Relaxed surfaces of Th2Rh2In (P4/mbm)

Miller indices refer to the conventional cell with roughly a = 7.6 Å, c = 3.9 Å. A slab's termination, or an adsorbate's site, needn't be the most stable one. Unless it was free, the lattice is the bulk crystal's, which may come from another functional.

A (201) slab with C added as an adsorbate (CIn6Rh12Th12), relaxed in RPBE with the first 16 atoms held:
31
Lattice="7.8641 0 0 0 10.9557 0 0 0 22.5638" pbc="T T F"
Th 5.158 0.428 6.993
Rh 5.142 3.585 7.001
Th 6.638 5.905 6.993
Rh 6.654 9.063 7.001
In 0.01 2.645 7.257
In 3.922 8.122 7.257
Th 2.621 4.89 7.781
Th 1.311 10.368 7.781
Rh 2.88 1.777 7.862
Rh 1.052 7.255 7.862
Rh 6.826 0.542 9.237
Rh 4.97 6.02 9.237
Th 5.345 3.032 9.686
Th 6.451 8.51 9.686
In 0 5.311 10.032
In 3.932 10.789 10.032
Th 1.423 2.083 10.404
Th 2.534 7.583 10.358
Rh 1.078 9.982 10.713
Rh 2.796 4.607 10.8
Rh 5.091 8.729 12.185
Th 6.722 0.308 12.265
Rh 6.485 3.48 12.265
Th 5.168 5.767 12.318
C 0.334 2.271 12.567
In 0.007 7.904 12.804
In 4.041 2.467 12.879
Rh 2.712 7.05 13.017
Th 1.276 4.468 13.141
Th 2.782 10.064 13.174
Rh 1.783 1.242 13.697
